Relaxed point defects in PbSb2Te4 (R-3m)

Each is one defect in a periodic cell, named by the atoms that it adds and removes. Nearby atoms may have rearranged, and its site needn't be the most stable one. Unless it was free, the lattice is the bulk crystal's, which may come from another functional.

One Te vacancy (Pb7Sb14Te27, charge +2), relaxed in r2SCAN+rVV10:
48
Lattice="-10.9072 3.7784 0 -2.1814 11.3351 0 0 -5.0378 -14.1003" pbc="T T T"
Pb -2.184 6.295 -14.064
Te -8.694 0.024 -12.112
Te -2.194 3.747 -12.103
Te -4.401 7.574 -12.095
Te -4.373 -0.026 -12.027
Te -10.884 3.717 -11.993
Te -6.542 3.814 -12.01
Te -8.784 7.551 -11.958
Sb -10.903 1.494 -10.205
Sb -4.547 4.93 -10.245
Sb -10.711 8.737 -10.205
Sb -6.577 1.193 -10.098
Sb -2.24 1.332 -10.109
Sb -6.453 8.843 -10.085
Sb -8.72 5.052 -9.974
Te -4.384 2.525 -8.451
Te -2.133 -1.195 -8.433
Te -8.726 2.497 -8.399
Te -10.882 6.328 -8.428
Te -6.501 6.283 -8.414
Te -8.675 10.047 -8.436
Te -4.401 -0.007 -5.658
Te -10.929 3.786 -5.65
Te -6.578 3.762 -5.659
Te -4.347 7.527 -5.677
Te -8.75 7.554 -5.665
Te -10.956 11.284 -5.658
Te -2.207 3.778 -5.643
Sb -6.553 1.243 -3.98
Sb -2.198 1.246 -3.999
Sb -4.378 5.029 -4.018
Sb -8.732 5.055 -4.029
Sb -10.914 8.793 -3.965
Sb -6.533 8.806 -4.006
Sb -2.146 8.779 -4.011
Te -8.717 2.543 -1.988
Te -4.352 2.531 -2.022
Te -10.916 6.286 -1.983
Te -6.532 6.305 -2.012
Te -2.172 6.305 -2.013
Te -8.712 10.077 -2.021
Te -4.352 10.07 -1.984
Pb -8.754 7.506 -0.117
Pb -10.945 11.412 -0.125
Pb -6.466 11.35 -0.145
Pb -6.536 3.835 -0.03
Pb -2.209 3.764 0
Pb -4.333 7.519 -0.013

One Te vacancy (Pb7Sb14Te27, charge -2), relaxed in r2SCAN+rVV10:
48
Lattice="-10.9072 3.7784 0 -2.1814 11.3351 0 0 -5.0378 -14.1003" pbc="T T T"
Pb -6.496 -1.348 -14.089
Pb -2.198 6.283 -14.097
Pb -4.36 2.48 -14.039
Pb -6.568 6.275 -13.978
Te -6.567 3.667 -12.173
Te -2.195 3.704 -12.227
Te -10.855 3.847 -12.215
Te -4.335 7.59 -12.18
Te -4.382 -0.06 -12.145
Te -8.708 7.538 -12.138
Te -8.889 -0.512 -11.523
Sb -4.122 5.077 -10.276
Sb -6.514 1.149 -10.057
Sb -10.878 1.284 -10.058
Sb -2.042 1.272 -10.058
Sb -8.707 5.069 -10.125
Sb -6.575 8.861 -10.029
Sb -12.432 9.974 -9.101
Te -4.23 2.618 -8.551
Te -8.649 2.527 -8.465
Te -10.826 6.3 -8.549
Te -6.418 6.279 -8.513
Te -2.188 -1.231 -8.405
Te -8.616 10.077 -8.408
Te -2.154 3.818 -5.754
Te -4.362 0.021 -5.704
Te -10.931 3.718 -5.714
Te -6.538 3.746 -5.703
Te -8.72 7.517 -5.727
Te -4.306 7.477 -5.739
Te -10.895 11.306 -5.694
Sb -2.145 1.163 -4.053
Sb -6.53 8.743 -4.066
Sb -6.524 1.289 -4.047
Sb -8.693 5.019 -3.988
Sb -4.267 5.032 -4.013
Sb -10.9 8.783 -4.016
Sb -2.152 8.819 -3.992
Te -8.688 2.526 -2.098
Te -10.901 6.281 -2.091
Te -6.52 6.289 -2.135
Te -2.136 6.283 -2.085
Te -4.291 10.083 -2.071
Te -4.382 2.518 -1.977
Te -8.669 9.974 -2.031
Pb -8.701 7.541 -0.093
Pb -2.141 3.794 -0.016
Pb -10.83 11.328 -0.013

One Pb vacancy (Pb6Sb14Te28, charge -2), relaxed in r2SCAN+rVV10:
48
Lattice="-10.9072 3.7784 0 -2.1814 11.3351 0 0 -5.0378 -14.1003" pbc="T T T"
Pb -2.151 -1.319 -14.098
Te -8.783 -0.036 -12.109
Te -4.358 -0.013 -12.13
Te -10.911 3.786 -12.113
Te -6.56 3.774 -12.113
Te -2.205 3.821 -12.082
Te -8.718 7.544 -12.109
Te -4.307 7.521 -12.103
Sb -6.64 1.181 -10.235
Sb -2.197 1.391 -10.198
Sb -6.416 8.789 -10.218
Sb -10.922 1.292 -10.113
Sb -4.351 5.03 -10.143
Sb -8.712 5.052 -10.127
Sb -10.87 8.849 -10.123
Te -2.143 -1.261 -8.463
Te -8.692 2.534 -8.464
Te -4.341 2.532 -8.482
Te -10.866 6.327 -8.462
Te -6.516 6.307 -8.469
Te -2.146 6.307 -8.453
Te -8.697 10.079 -8.494
Te -4.386 -0.004 -5.613
Te -2.214 3.748 -5.645
Te -10.934 3.766 -5.65
Te -6.565 3.768 -5.637
Te -8.741 7.54 -5.628
Te -4.391 7.541 -5.643
Te -10.94 11.337 -5.646
Sb -2.213 1.226 -3.987
Sb -8.733 5.047 -3.961
Sb -4.372 5.023 -3.982
Sb -2.163 8.78 -3.996
Sb -6.667 1.287 -3.891
Sb -10.884 8.684 -3.913
Sb -6.448 8.895 -3.873
Te -4.362 2.53 -2.001
Te -8.774 2.553 -2.004
Te -10.88 6.254 -2.028
Te -6.522 6.301 -1.994
Te -2.169 6.288 -1.997
Te -8.721 10.089 -1.98
Te -4.299 10.112 -2.001
Pb -6.604 3.776 -0.001
Pb -8.76 7.516 -0.001
Pb -4.322 7.598 -0.009
Pb -6.478 11.335 -0.013
Pb -10.933 11.393 -0.008

One Sb vacancy (Pb7Sb13Te28, charge -3), relaxed in r2SCAN+rVV10:
48
Lattice="-10.9072 3.7784 0 -2.1814 11.3351 0 0 -5.0378 -14.1003" pbc="T T T"
Pb -2.198 -1.258 -14.071
Pb -4.37 2.516 -14.077
Pb -6.492 -1.205 -13.981
Pb -8.801 2.531 -13.99
Pb -10.92 6.293 -14.028
Pb -13.063 10.021 -14.01
Te -8.717 -0.003 -12.14
Te -4.324 0.026 -12.099
Te -10.943 3.771 -12.103
Te -6.54 3.776 -12.134
Te -2.179 3.765 -12.127
Te -8.729 7.531 -12.12
Te -4.379 7.57 -12.121
Sb -10.996 1.305 -10.096
Sb -6.465 1.336 -10.093
Sb -4.38 4.946 -10.057
Sb -8.832 5.095 -10.064
Sb -10.899 8.745 -10.11
Sb -6.44 8.869 -10.069
Te -2.147 -1.233 -8.523
Te -8.741 2.541 -8.458
Te -4.335 2.51 -8.521
Te -10.924 6.304 -8.533
Te -6.534 6.317 -8.461
Te -2.153 6.252 -8.468
Te -8.668 10.112 -8.477
Te -4.38 0.003 -5.694
Te -10.935 3.781 -5.669
Te -6.597 3.78 -5.661
Te -2.205 3.759 -5.67
Te -4.391 7.517 -5.662
Te -8.727 7.556 -5.673
Te -10.937 11.331 -5.676
Sb -6.55 1.249 -3.985
Sb -2.186 1.273 -3.977
Sb -8.727 5.02 -3.984
Sb -4.391 5.075 -3.961
Sb -10.91 8.767 -3.973
Sb -6.548 8.802 -3.979
Sb -2.159 8.815 -3.97
Te -10.913 6.326 -2.061
Te -8.715 2.517 -2.04
Te -4.362 2.514 -2.031
Te -6.516 6.299 -2.043
Te -2.16 6.303 -2.049
Te -8.714 10.077 -2.046
Te -4.348 10.072 -2.029
Pb -6.544 11.335 -0.019

One interstitial Te atom (Pb7Sb14Te29, charge -2), relaxed in r2SCAN+rVV10:
50
Lattice="-10.9072 3.7784 0 -2.1814 11.3351 0 0 -5.0378 -14.1003" pbc="T T T"
Pb -2.281 -1.228 -14.067
Pb -8.665 2.595 -14.098
Pb -13.058 9.987 -14.074
Pb -4.367 2.53 -13.942
Te -6.478 4.06 -12.263
Te -8.746 7.559 -12.298
Te -4.565 -0.056 -12.201
Te -8.731 0.104 -12.186
Te -1.976 3.609 -12.173
Te -10.916 3.68 -12.077
Te -4.212 7.526 -12.133
Sb -6.633 1.703 -10.271
Sb -3.968 4.992 -10.259
Sb -2.375 1.039 -10.241
Sb -10.934 1.288 -10.103
Sb -6.463 8.341 -10.066
Sb -9.073 5.244 -9.97
Sb -10.558 9.246 -10.026
Te -4.294 2.571 -8.573
Te -6.023 5.913 -8.553
Te -2.299 -1.409 -8.465
Te -6.544 -0.491 -8.528
Te -8.732 2.693 -8.481
Te -11.408 5.876 -8.423
Te -1.984 6.286 -8.415
Te -8.692 7.703 -8.404
Te -4.372 7.56 -5.667
Te -4.379 -0.015 -5.643
Te -10.926 3.68 -5.574
Te -6.635 3.795 -5.627
Te -2.207 3.753 -5.621
Te -10.958 11.273 -5.596
Te -8.82 7.413 -5.217
Sb -6.553 1.25 -4.019
Sb -4.394 5.033 -4.009
Sb -2.184 1.2 -3.943
Sb -6.481 8.785 -3.859
Sb -2.211 8.773 -3.933
Sb -8.758 4.933 -3.761
Sb -11.036 8.806 -3.81
Te -4.371 2.598 -2.102
Te -8.644 10.09 -2.063
Te -8.752 2.33 -1.968
Te -6.496 6.331 -2.003
Te -2.265 6.251 -1.976
Te -4.327 10.073 -2.019
Te -10.943 6.259 -1.918
Pb -6.603 3.754 -0.067
Pb -6.554 11.468 -0.091
Pb -10.866 11.223 -0.045

One interstitial Te atom (Pb7Sb14Te29, charge -1, atomic moments summing to 0.6 μB), relaxed in r2SCAN+rVV10:
50
Lattice="-10.9072 3.7784 0 -2.1814 11.3351 0 0 -5.0378 -14.1003" pbc="T T T"
Pb -13.061 10.019 -14.072
Pb -4.341 2.537 -13.943
Te -8.739 7.579 -12.293
Te -4.498 -0.079 -12.158
Te -8.717 0.184 -12.236
Te -6.493 4.032 -12.229
Te -10.916 3.685 -12.082
Te -1.99 3.658 -12.122
Te -4.276 7.515 -12.088
Sb -2.339 1.093 -10.259
Sb -6.54 1.644 -10.311
Sb -4.053 4.994 -10.186
Sb -10.959 1.285 -10.1
Sb -8.99 5.094 -10.112
Sb -6.522 8.39 -10.07
Sb -10.673 9.327 -10.093
Te -2.31 -1.37 -8.485
Te -6.624 -0.52 -8.467
Te -8.665 2.625 -8.546
Te -4.274 2.551 -8.532
Te -6.145 5.979 -8.508
Te -8.906 7.78 -8.461
Te -11.23 5.738 -8.396
Te -2.044 6.292 -8.384
Te -4.372 7.572 -5.653
Te -4.373 -0.025 -5.642
Te -2.178 3.728 -5.638
Te -6.621 3.804 -5.644
Te -10.986 11.274 -5.567
Te -10.896 3.64 -5.535
Te -8.763 7.414 -5.256
Sb -6.554 1.249 -4.031
Sb -4.371 5.035 -4.032
Sb -2.166 1.188 -3.937
Sb -6.486 8.788 -3.851
Sb -2.219 8.771 -3.887
Sb -8.72 4.937 -3.773
Sb -11.009 8.788 -3.83
Te -4.371 2.585 -2.098
Te -8.661 10.126 -2.082
Te -2.234 6.224 -1.96
Te -6.466 6.328 -1.995
Te -4.325 10.07 -1.981
Te -8.741 2.356 -1.937
Te -10.921 6.254 -1.927
Pb -6.584 3.766 -0.054
Pb -6.579 11.472 -0.1
Pb -2.274 3.769 -0.004
Pb -8.651 7.664 -0.05
Pb -10.883 11.245 -0.025

One interstitial Pb atom (Pb8Sb14Te28, charge +4), relaxed in r2SCAN+rVV10:
50
Lattice="-10.9072 3.7784 0 -2.1814 11.3351 0 0 -5.0378 -14.1003" pbc="T T T"
Pb -6.535 -1.294 -14.063
Pb -8.732 2.519 -14.061
Pb -10.968 6.262 -14.058
Te -2.161 3.798 -12.154
Te -8.717 -0.02 -12.1
Te -4.36 0.005 -12.09
Te -10.914 3.746 -12.11
Te -6.528 3.808 -12.107
Te -8.734 7.571 -12.102
Te -4.403 7.606 -12.082
Sb -6.495 8.879 -10.463
Sb -6.548 1.362 -10.174
Sb -2.126 1.384 -10.179
Sb -8.784 4.995 -10.161
Sb -10.832 1.227 -10.148
Sb -4.349 5.018 -10.133
Sb -10.935 8.831 -10.131
Te -2.042 -1.149 -8.601
Te -8.724 2.531 -8.468
Te -4.318 2.542 -8.477
Te -6.532 6.031 -8.498
Te -10.879 6.318 -8.457
Te -8.915 10.27 -8.507
Te -2.177 6.299 -8.448
Pb -6.544 8.817 -7.056
Te -10.909 11.335 -5.656
Te -4.375 0.267 -5.604
Te -10.925 3.767 -5.648
Te -6.587 3.755 -5.632
Te -2.182 3.773 -5.641
Te -4.172 7.366 -5.602
Te -8.862 7.451 -5.506
Sb -6.556 1.284 -3.974
Sb -2.151 8.806 -3.976
Sb -10.983 8.853 -3.958
Sb -2.119 1.311 -3.949
Sb -8.773 4.917 -3.923
Sb -4.36 4.938 -3.933
Sb -6.594 8.759 -3.645
Te -8.74 2.502 -1.951
Te -4.382 2.49 -2
Te -10.896 6.333 -1.999
Te -6.544 6.295 -2.013
Te -2.19 6.323 -2.005
Te -8.688 10.032 -2.026
Te -4.353 10.072 -2.001
Pb -10.844 3.82 -0.047
Pb -2.174 3.78 -0.046
Pb -4.373 7.599 -0.044
Pb -6.546 11.337 -0.002

One interstitial Pb atom (Pb8Sb14Te28, charge +2), loosely relaxed in r2SCAN+rVV10:
50
Lattice="-10.9072 3.7784 0 -2.1814 11.3351 0 0 -5.0378 -14.1003" pbc="T T T"
Pb -6.515 -1.281 -14.073
Pb -8.73 2.535 -14.073
Pb -10.965 6.244 -14.098
Te -8.713 -0.013 -12.133
Te -4.36 0.011 -12.122
Te -10.934 3.748 -12.119
Te -6.556 3.807 -12.119
Te -2.185 3.79 -12.147
Te -8.745 7.543 -12.12
Te -4.369 7.557 -12.114
Sb -6.542 8.846 -10.465
Sb -10.827 1.215 -10.164
Sb -6.528 1.369 -10.201
Sb -2.137 1.369 -10.167
Sb -8.813 4.984 -10.165
Sb -4.318 5.014 -10.173
Sb -10.955 8.821 -10.183
Te -2.01 -1.161 -8.597
Te -6.549 6.114 -8.587
Te -8.837 10.202 -8.608
Te -8.695 2.511 -8.477
Te -4.316 2.539 -8.479
Te -10.884 6.33 -8.467
Te -2.153 6.287 -8.478
Pb -6.543 8.815 -7.056
Te -10.927 3.755 -5.64
Te -6.588 3.76 -5.621
Te -2.212 3.79 -5.629
Te -10.936 11.349 -5.628
Te -4.357 0.186 -5.519
Te -4.251 7.436 -5.497
Te -8.896 7.461 -5.512
Sb -6.586 1.285 -3.933
Sb -2.093 1.319 -3.941
Sb -8.766 4.935 -3.938
Sb -4.377 4.935 -3.906
Sb -2.129 8.822 -3.924
Sb -10.986 8.866 -3.943
Sb -6.542 8.793 -3.645
Te -8.714 2.509 -1.957
Te -4.352 2.492 -1.989
Te -10.88 6.329 -1.988
Te -6.543 6.291 -1.983
Te -2.195 6.317 -1.976
Te -8.721 10.076 -1.994
Te -4.345 10.092 -1.985
Pb -10.847 3.835 -0.009
Pb -2.174 3.767 -0.036
Pb -4.389 7.586 -0.031
Pb -6.545 11.336 -0.003

One interstitial Sb atom (Pb7Sb15Te28, charge +5), relaxed in r2SCAN+rVV10:
50
Lattice="-10.9072 3.7784 0 -2.1814 11.3351 0 0 -5.0378 -14.1003" pbc="T T T"
Pb -6.545 -1.325 -14.062
Pb -8.736 2.515 -14.022
Pb -10.985 6.253 -14.02
Te -8.734 -0.023 -12.069
Te -4.362 0.022 -12.1
Te -10.92 3.75 -12.089
Te -6.516 3.795 -12.085
Te -2.172 3.808 -12.098
Te -8.742 7.551 -12.103
Te -4.383 7.613 -12.09
Sb -6.454 8.903 -10.484
Sb -6.534 1.364 -10.171
Sb -2.179 1.403 -10.17
Sb -8.827 4.999 -10.156
Sb -10.81 1.189 -10.129
Sb -4.352 5.064 -10.101
Sb -10.895 8.805 -10.093
Te -2.121 -1.202 -8.575
Te -8.722 2.539 -8.456
Te -4.339 2.574 -8.469
Te -6.557 6.096 -8.445
Te -10.903 6.297 -8.444
Te -2.152 6.291 -8.414
Te -8.855 10.255 -8.413
Sb -6.542 8.811 -7.064
Te -4.346 0.187 -5.653
Te -10.911 3.783 -5.658
Te -4.241 7.383 -5.683
Te -10.939 11.349 -5.683
Te -6.566 3.724 -5.636
Te -2.183 3.767 -5.643
Te -8.781 7.507 -5.53
Sb -6.549 1.236 -4.008
Sb -2.079 1.305 -3.952
Sb -2.196 8.836 -4.01
Sb -11 8.894 -3.974
Sb -8.726 4.902 -3.94
Sb -4.377 4.935 -3.932
Sb -6.633 8.738 -3.631
Te -8.73 2.493 -2.014
Te -4.389 2.504 -2.022
Te -10.89 6.331 -2.02
Te -6.544 6.283 -2.008
Te -2.172 6.322 -2.038
Te -8.701 10.026 -2.017
Te -4.346 10.088 -2.002
Pb -10.826 3.828 -0.094
Pb -2.166 3.785 -0.085
Pb -4.361 7.63 -0.052
Pb -6.543 11.336 -0.002

One interstitial Sb atom (Pb7Sb15Te28, charge +3), relaxed in r2SCAN+rVV10:
50
Lattice="-10.9072 3.7784 0 -2.1814 11.3351 0 0 -5.0378 -14.1003" pbc="T T T"
Pb -6.509 -1.29 -14.076
Pb -8.73 2.533 -14.058
Te -8.715 -0.01 -12.097
Te -4.363 0.031 -12.14
Te -10.939 3.751 -12.105
Te -6.545 3.807 -12.1
Te -2.185 3.797 -12.092
Te -8.762 7.527 -12.126
Te -4.349 7.552 -12.132
Sb -6.541 8.844 -10.484
Sb -10.811 1.179 -10.154
Sb -6.506 1.397 -10.19
Sb -2.173 1.366 -10.152
Sb -8.859 4.997 -10.165
Sb -4.296 5.054 -10.158
Sb -10.934 8.787 -10.163
Te -2.097 -1.22 -8.583
Te -6.566 6.207 -8.58
Te -8.741 10.179 -8.584
Te -8.696 2.518 -8.471
Te -4.322 2.562 -8.47
Te -2.128 6.282 -8.457
Te -10.903 6.31 -8.444
Sb -6.54 8.814 -7.055
Te -10.908 3.771 -5.662
Te -6.581 3.737 -5.635
Te -2.212 3.784 -5.632
Te -10.957 11.353 -5.646
Te -4.341 0.083 -5.518
Te -8.807 7.525 -5.526
Te -4.347 7.464 -5.517
Sb -8.73 4.939 -3.958
Sb -11.003 8.903 -3.95
Sb -6.61 1.247 -3.948
Sb -2.046 1.307 -3.943
Sb -4.401 4.904 -3.913
Sb -2.149 8.854 -3.942
Sb -6.544 8.796 -3.622
Te -8.716 2.505 -2.02
Te -4.362 2.492 -2.01
Te -10.873 6.327 -2.006
Te -6.543 6.269 -1.967
Te -2.19 6.314 -2.01
Te -8.743 10.083 -1.976
Te -4.328 10.11 -1.977
Pb -2.175 3.769 -0.052
Pb -10.831 3.856 -0.008
Pb -4.397 7.594 -0.033
Pb -10.978 11.263 0
Pb -6.547 11.335 -0.001

One interstitial Sb atom (Pb7Sb15Te28, charge +2, atomic moments summing to 0.5 μB), relaxed in r2SCAN+rVV10:
50
Lattice="-10.9072 3.7784 0 -2.1814 11.3351 0 0 -5.0378 -14.1003" pbc="T T T"
Pb -6.511 -1.289 -14.053
Pb -8.729 2.524 -14.063
Pb -10.962 6.248 -14.082
Te -8.693 0.002 -12.135
Te -4.342 0.02 -12.126
Te -10.922 3.758 -12.103
Te -6.551 3.81 -12.099
Te -2.189 3.832 -12.118
Te -8.739 7.541 -12.096
Te -4.349 7.558 -12.117
Sb -6.491 8.885 -10.395
Sb -10.794 1.225 -10.154
Sb -6.498 1.398 -10.201
Sb -2.129 1.394 -10.167
Sb -8.822 5.009 -10.158
Sb -4.301 5.075 -10.158
Sb -10.935 8.815 -10.177
Te -2.055 -1.175 -8.622
Te -8.756 10.195 -8.585
Te -8.689 2.515 -8.471
Te -4.303 2.565 -8.488
Te -6.561 6.135 -8.505
Te -10.88 6.34 -8.457
Te -2.134 6.305 -8.464
Sb -6.543 8.812 -7.065
Te -10.925 3.744 -5.655
Te -4.347 0.149 -5.596
Te -6.601 3.735 -5.616
Te -2.219 3.785 -5.637
Te -10.952 11.332 -5.647
Te -8.844 7.482 -5.491
Te -4.338 7.452 -5.519
Sb -2.082 1.293 -3.951
Sb -11.019 8.856 -3.952
Sb -6.608 1.225 -3.95
Sb -8.772 4.91 -3.937
Sb -4.407 4.906 -3.905
Sb -2.149 8.827 -3.931
Sb -6.596 8.759 -3.708
Te -8.714 2.466 -1.988
Te -4.358 2.488 -2.008
Te -10.889 6.32 -2.004
Te -6.559 6.279 -1.975
Te -2.212 6.304 -1.97
Te -8.742 10.078 -1.989
Te -4.349 10.096 -2.004
Pb -4.395 7.592 -0.051
Pb -10.85 3.833 -0.02
Pb -2.177 3.779 -0.045
Pb -6.546 11.336 0

Sb in place of one Pb atom (Pb15Sb33Te64, charge +1), relaxed in r2SCAN+rVV10:
112
Lattice="8.7258 -5.0378 -14.1003 0 10.0756 -14.1003 8.7258 5.0378 14.1003" pbc="T T T"
Sb 8.723 5.037 -28.189
Te 8.717 5.033 -22.544
Te 6.547 6.306 -19.752
Te 8.736 2.511 -19.75
Te 10.936 6.313 -19.742
Sb 8.732 -0.005 -18.079
Sb 6.543 3.766 -18.072
Sb 10.921 3.765 -18.07
Sb 4.375 7.545 -18.081
Sb 13.094 7.547 -18.073
Sb 8.732 7.556 -18.07
Te 6.546 1.264 -16.117
Te 10.909 1.262 -16.118
Te 4.368 5.039 -16.117
Te 8.728 5.039 -16.118
Te 13.087 5.036 -16.117
Te 6.548 8.815 -16.117
Te 10.906 8.815 -16.117
Te 8.728 -2.579 -16.041
Te 2.131 8.846 -16.042
Te 15.331 8.851 -16.033
Pb 6.536 -1.239 -14.103
Pb 4.362 2.519 -14.101
Pb 8.727 2.526 -14.101
Pb 6.55 6.293 -14.101
Pb 10.899 6.292 -14.1
Pb 15.255 6.276 -14.101
Pb 13.064 10.072 -14.104
Te 8.727 0.004 -12.087
Te 6.544 3.776 -12.086
Te 10.906 3.776 -12.085
Te 4.366 7.551 -12.089
Te 8.725 7.553 -12.085
Te 13.082 7.552 -12.085
Sb 8.716 -2.504 -10.124
Sb 6.542 1.276 -10.124
Sb 10.899 1.276 -10.125
Sb 4.366 5.042 -10.125
Sb 8.719 5.043 -10.118
Sb 13.072 5.043 -10.125
Sb 2.18 8.817 -10.125
Sb 6.543 8.815 -10.124
Sb 10.893 8.816 -10.124
Sb 15.258 8.821 -10.123
Te 10.894 -1.268 -8.456
Te 15.259 6.294 -8.452
Te 4.349 10.066 -8.453
Te 6.536 -1.265 -8.448
Te 4.349 2.511 -8.446
Te 8.716 2.511 -8.443
Te 13.082 2.511 -8.446
Te 2.173 6.294 -8.45
Te 6.532 6.292 -8.444
Te 10.897 6.293 -8.443
Te 8.715 10.073 -8.446
Te 13.079 10.068 -8.448
Te 4.371 0.005 -5.653
Te 8.737 0 -5.659
Te 6.554 3.781 -5.66
Te 10.92 3.781 -5.659
Te 15.278 3.779 -5.651
Te 4.37 7.561 -5.657
Te 8.735 7.562 -5.66
Te 13.101 7.562 -5.657
Te 10.916 11.339 -5.653
Te 13.104 0.006 -5.648
Te 2.192 3.78 -5.649
Te 6.557 11.34 -5.646
Sb 2.193 1.252 -3.978
Sb 6.559 1.257 -3.98
Sb 10.908 1.258 -3.978
Sb 15.273 1.256 -3.975
Sb 4.379 5.031 -3.978
Sb 8.732 5.03 -3.985
Sb 13.085 5.032 -3.978
Sb 6.553 8.797 -3.977
Sb 10.91 8.798 -3.978
Sb 8.737 12.578 -3.976
Te 4.371 2.522 -2.017
Te 8.726 2.52 -2.018
Te 13.086 2.523 -2.014
Te 6.546 6.296 -2.017
Te 10.907 6.298 -2.016
Te 8.725 10.069 -2.015
Pb 4.387 -0.001 -0.004
Pb 8.725 -0.001 -0.002
Pb 2.196 3.796 -0.003
Pb 6.553 3.781 -0.002
Pb 10.902 3.78 -0.002
Pb 8.725 7.547 -0.002
Pb 4.363 7.555 -0.001
Pb 10.916 11.314 -0.003
Te 2.122 1.222 1.932
Te 15.322 1.226 1.937
Te 8.724 12.651 1.94
Te 6.546 1.258 2.014
Te 10.904 1.258 2.012
Te 4.365 5.036 2.015
Te 8.724 5.035 2.014
Te 13.084 5.035 2.014
Te 6.543 8.81 2.017
Te 10.904 8.811 2.015
Sb 4.36 2.527 3.973
Sb 8.719 2.515 3.964
Sb 13.073 2.53 3.982
Sb 6.531 6.307 3.966
Sb 10.908 6.308 3.966
Sb 8.719 10.076 3.98
Te 6.518 3.76 5.64
Te 10.904 3.767 5.647
Te 8.716 7.56 5.647
Te 8.735 5.04 8.443

Te in place of one Pb atom (Pb15Sb32Te65, charge +2), relaxed in r2SCAN+rVV10:
112
Lattice="8.7258 -5.0378 -14.1003 0 10.0756 -14.1003 8.7258 5.0378 14.1003" pbc="T T T"
Te 8.718 5.033 -22.543
Te 8.739 2.527 -19.764
Te 6.555 6.306 -19.768
Te 10.937 6.315 -19.752
Sb 8.733 0.005 -18.083
Sb 6.543 3.769 -18.073
Sb 10.922 3.769 -18.072
Sb 4.386 7.542 -18.094
Sb 13.094 7.548 -18.072
Sb 8.734 7.561 -18.071
Te 8.729 -2.545 -16.059
Te 6.548 1.267 -16.121
Te 10.909 1.265 -16.122
Te 4.368 5.04 -16.12
Te 8.728 5.04 -16.121
Te 13.087 5.036 -16.12
Te 6.549 8.814 -16.121
Te 10.905 8.813 -16.121
Te 2.145 8.838 -16.044
Te 15.311 8.842 -16.038
Pb 6.532 -1.228 -14.103
Pb 4.364 2.519 -14.102
Pb 8.73 2.529 -14.102
Pb 6.552 6.295 -14.102
Pb 10.899 6.291 -14.1
Te 0 10.076 -14.096
Pb 13.052 10.071 -14.102
Te 8.729 0.005 -12.088
Te 6.547 3.777 -12.087
Te 10.907 3.778 -12.083
Te 4.368 7.551 -12.09
Te 8.726 7.553 -12.085
Te 13.086 7.55 -12.086
Sb 8.715 -2.494 -10.12
Sb 6.546 1.283 -10.125
Sb 10.896 1.282 -10.128
Sb 4.375 5.041 -10.128
Sb 8.719 5.044 -10.115
Sb 13.065 5.041 -10.126
Sb 2.191 8.809 -10.121
Sb 6.546 8.809 -10.127
Sb 10.889 8.809 -10.125
Sb 15.251 8.814 -10.114
Te 10.893 -1.269 -8.46
Te 2.172 6.293 -8.451
Te 15.258 6.293 -8.452
Te 4.348 10.065 -8.456
Te 6.535 -1.262 -8.446
Te 4.349 2.513 -8.446
Te 8.715 2.512 -8.442
Te 13.081 2.508 -8.448
Te 6.53 6.293 -8.444
Te 10.895 6.292 -8.441
Te 8.713 10.071 -8.447
Te 13.079 10.065 -8.447
Te 4.378 0.009 -5.658
Te 8.743 0.002 -5.658
Te 2.195 3.782 -5.651
Te 6.558 3.783 -5.661
Te 10.925 3.781 -5.66
Te 15.281 3.781 -5.65
Te 4.373 7.565 -5.655
Te 8.739 7.563 -5.661
Te 13.105 7.562 -5.657
Te 10.919 11.336 -5.657
Te 13.108 0.008 -5.646
Te 6.562 11.342 -5.642
Sb 2.205 1.258 -3.989
Sb 6.567 1.265 -3.979
Sb 10.909 1.264 -3.977
Sb 15.265 1.264 -3.981
Sb 4.388 5.033 -3.977
Sb 8.735 5.03 -3.987
Sb 13.079 5.034 -3.975
Sb 6.558 8.792 -3.975
Sb 10.907 8.791 -3.977
Sb 8.741 12.567 -3.984
Te 4.37 2.522 -2.019
Te 8.728 2.52 -2.019
Te 13.087 2.522 -2.013
Te 6.547 6.296 -2.019
Te 10.907 6.298 -2.016
Te 8.726 10.069 -2.015
Pb 4.403 0.001 -0.005
Pb 8.727 -0.001 -0.002
Pb 2.206 3.809 -0.002
Pb 6.555 3.782 -0.003
Pb 10.902 3.78 -0.002
Pb 8.724 7.547 -0.001
Pb 4.365 7.556 -0.001
Pb 6.523 11.302 -0.001
Pb 10.922 11.303 -0.002
Te 2.144 1.231 1.936
Te 15.311 1.234 1.939
Te 6.549 1.26 2.017
Te 10.906 1.26 2.016
Te 4.367 5.038 2.019
Te 8.726 5.036 2.018
Te 13.085 5.035 2.017
Te 6.545 8.809 2.022
Te 10.906 8.809 2.019
Te 8.726 12.616 1.96
Sb 4.363 2.526 3.97
Sb 8.72 2.511 3.964
Sb 13.067 2.534 3.991
Sb 6.532 6.305 3.969
Sb 10.911 6.308 3.97
Sb 8.72 10.068 3.982
Te 6.519 3.758 5.649
Te 10.899 3.768 5.662
Te 8.715 7.545 5.663
Te 8.737 5.04 8.44
